Relaxed surfaces of N9B9Na4Se16Mg2Sn6 (P-6m2)

Miller indices refer to the conventional cell with roughly a = 7.6 Å, c = 18.1 Å. A slab's termination, or an adsorbate's site, needn't be the most stable one. Unless it was free, the lattice is the bulk crystal's, which may come from another functional.

A (0001) slab (18 B, 4 Mg, 18 N, 8 Na, 32 Se and 12 Sn atoms), relaxed in r2SCAN+rVV10:
92
Lattice="7.575 0 0 0 13.1203 0 0 0 33.0671" pbc="T T F"
Na 0 12.985 7.728
Na 0 4.519 7.785
Se 0 2.199 9.385
Se 3.788 2.2 9.398
Se 1.932 11.989 9.444
Se 5.643 11.989 9.444
Se 1.92 5.5 9.499
Se 5.655 5.5 9.499
Se 0 8.724 9.458
Se 3.788 8.755 9.491
Sn 3.788 0.002 10.987
Sn 1.919 3.299 11.012
Sn 5.656 3.299 11.012
Mg 3.788 6.615 11.03
Sn 1.913 9.811 11.034
Sn 5.662 9.811 11.034
Mg 0 13.072 10.97
Sn 0 6.571 11.083
Se 1.845 1.082 12.52
Se 5.73 1.082 12.52
Se 0 4.335 12.612
Se 3.788 4.423 12.583
Se 1.931 7.621 12.636
Se 5.644 7.621 12.636
Se 0 10.968 12.561
Se 3.788 10.971 12.631
Na 3.788 2.157 14.134
Na 0 8.778 14.184
N 1.26 0.727 16.523
N 3.788 0.733 16.521
N 6.315 0.727 16.523
B 2.507 1.447 16.52
B 5.068 1.447 16.52
B 0 1.458 16.521
N 0 2.915 16.518
N 2.529 2.913 16.513
N 5.046 2.913 16.513
B 1.252 3.65 16.517
B 6.323 3.65 16.517
B 3.788 3.665 16.511
N 1.262 5.102 16.523
N 3.788 5.105 16.521
N 6.313 5.102 16.523
B 0 5.819 16.531
B 2.524 5.83 16.529
B 5.051 5.83 16.529
N 0 7.293 16.546
N 2.528 7.287 16.544
N 5.047 7.287 16.544
B 1.281 8.007 16.547
B 3.788 8.018 16.546
B 6.294 8.007 16.547
N 3.788 9.475 16.549
N 0 11.666 16.546
N 2.525 11.662 16.544
N 5.05 11.662 16.544
B 1.263 12.39 16.538
B 3.788 12.379 16.537
B 6.312 12.39 16.538
N 1.259 9.473 16.554
N 6.316 9.473 16.554
B 0 10.225 16.556
B 2.535 10.21 16.55
B 5.04 10.21 16.55
Na 3.788 2.218 18.883
Na 0 8.718 18.933
Se 1.857 1.061 20.431
Se 5.718 1.061 20.431
Se 0 4.411 20.436
Se 3.788 4.408 20.506
Se 1.942 7.643 20.547
Se 5.633 7.643 20.547
Se 3.788 10.895 20.455
Se 0 10.983 20.484
Sn 3.788 0.01 21.985
Mg 0 0.055 22.037
Sn 1.875 3.251 22.033
Sn 5.7 3.251 22.033
Mg 3.788 6.512 22.097
Sn 0 6.562 22.08
Sn 1.869 9.859 22.055
Sn 5.706 9.859 22.055
Se 0 2.195 23.576
Se 3.788 2.164 23.609
Se 1.856 5.429 23.623
Se 5.719 5.429 23.623
Se 1.867 12.061 23.569
Se 5.708 12.061 23.569
Se 0 8.76 23.669
Se 3.788 8.759 23.682
Na 3.788 6.425 25.339
Na 3.788 11.079 25.282
